Relaxed structures: P63/mmc Os(0001) on R-3m Bi2Se3(0001)

7 cells of Os(0001) on 3 of Bi2Se3(0001), with [1-540] along [10-10]; the film is strained by −0.5% and −0.5% in the plane and +0.4% along its normal. The learned potential PET-MAD placed the film on the substrate, for up to three pairs of terminations. DFT then relaxed up to 6 Å on each side of the interface, with the rest of the substrate held and the rest of the film rigid, and the same atoms of each slab alone.

The interface (Bi18Os42Se27), relaxed in r2SCAN+rVV10:
87
Lattice="0 7.1838 0 -6.2213 -3.5919 0 0 0 53.76" pbc="T T F"
Se -6.213 -3.585 7.101
Se -4.139 0.007 7.101
Se -2.066 3.599 7.101
Bi -4.141 -2.388 8.639
Bi -6.215 1.204 8.639
Bi -2.067 1.204 8.639
Se -6.216 -1.194 10.576
Se -2.069 -1.194 10.576
Se -4.143 2.398 10.576
Bi -4.148 0 12.495
Bi 0 0 12.495
Bi -2.074 3.592 12.495
Se -4.148 -2.395 14.054
Se -2.074 1.197 14.054
Se 0 4.789 14.054
Se -2.074 -1.197 16.8
Se -4.148 2.395 16.8
Se 0 2.395 16.8
Bi -4.148 0 18.359
Bi 0 0 18.359
Bi -2.074 3.592 18.359
Se -4.148 -2.395 20.295
Se -2.074 1.197 20.295
Se 0 4.789 20.295
Bi -2.074 -1.197 22.23
Bi -4.148 2.395 22.23
Bi 0 2.395 22.23
Se -4.148 0 23.789
Se 0 0 23.789
Se -2.074 3.592 23.789
Se -4.148 -2.395 26.536
Se -2.074 1.197 26.536
Se 0 4.789 26.536
Bi -2.074 -1.197 28.094
Bi -4.148 2.395 28.094
Bi 0 2.395 28.094
Se -4.111 -0.062 30.095
Se -0.073 -0.003 30.092
Se -2.038 3.657 30.105
Bi -6.167 1.207 31.957
Bi -2.099 1.239 31.96
Bi -4.172 4.741 31.954
Se -2.078 -1.2 33.423
Se -6.219 -1.199 33.895
Se -4.139 2.397 33.938
Os -2.07 5.984 35.947
Os -4.744 -0.697 36.002
Os -0.302 0.868 36.001
Os -2.972 1.362 35.989
Os -5.625 1.893 35.987
Os -1.168 3.42 36.003
Os -3.84 3.926 35.989
Os -5.035 -2.229 38.073
Os -3.252 -0.175 38.07
Os -5.918 0.344 38.072
Os -1.483 1.883 38.072
Os -4.145 2.394 38.062
Os -2.368 4.452 38.071
Os -0.594 6.497 38.07
Os -4.738 -0.685 40.225
Os -0.297 0.854 40.225
Os -2.962 1.367 40.218
Os -5.629 1.882 40.218
Os -1.184 3.422 40.224
Os -3.85 3.933 40.219
Os -2.073 5.986 40.22
Os -5.032 -2.227 42.415
Os -3.254 -0.174 42.415
Os -5.92 0.339 42.415
Os -1.477 1.879 42.415
Os -4.143 2.392 42.415
Os -2.365 4.444 42.415
Os -0.588 6.497 42.415
Os -4.733 -0.687 44.6
Os -0.289 0.852 44.6
Os -2.955 1.365 44.6
Os -5.622 1.878 44.6
Os -1.178 3.418 44.6
Os -3.844 3.931 44.6
Os -2.067 5.983 44.6
Os -5.029 -2.225 46.693
Os -3.252 -0.173 46.693
Os -5.918 0.34 46.693
Os -1.474 1.88 46.693
Os -4.141 2.393 46.693
Os -2.363 4.445 46.693
Os -0.586 6.498 46.693

The strained slab of P63/mmc Os(0001) alone (Os42), relaxed in r2SCAN+rVV10:
42
Lattice="0 7.1838 0 -6.2213 -3.5919 0 0 0 24" pbc="T T F"
Os -2.073 -1.193 6.652
Os -4.739 -0.68 6.652
Os -0.295 0.86 6.652
Os -2.962 1.373 6.652
Os -5.628 1.886 6.652
Os -1.184 3.425 6.652
Os -3.851 3.939 6.652
Os -5.034 -2.221 8.732
Os -3.256 -0.168 8.732
Os -5.923 0.345 8.732
Os -1.479 1.884 8.732
Os -4.145 2.397 8.732
Os -2.368 4.45 8.732
Os -0.59 6.502 8.732
Os -2.073 -1.194 10.887
Os -4.739 -0.681 10.887
Os -0.295 0.859 10.887
Os -2.962 1.372 10.887
Os -5.628 1.885 10.887
Os -1.184 3.424 10.887
Os -3.85 3.937 10.887
Os -5.033 -2.225 13.08
Os -3.256 -0.172 13.08
Os -5.922 0.341 13.08
Os -1.478 1.88 13.08
Os -4.145 2.393 13.08
Os -2.367 4.446 13.08
Os -0.59 6.498 13.08
Os -4.735 -0.686 15.266
Os -0.291 0.854 15.266
Os -2.957 1.367 15.266
Os -5.623 1.88 15.266
Os -1.18 3.419 15.266
Os -3.846 3.932 15.266
Os -2.068 5.985 15.266
Os -5.031 -2.224 17.358
Os -3.254 -0.171 17.358
Os -5.92 0.342 17.358
Os -1.476 1.881 17.358
Os -4.142 2.394 17.358
Os -2.365 4.447 17.358
Os -0.587 6.499 17.358
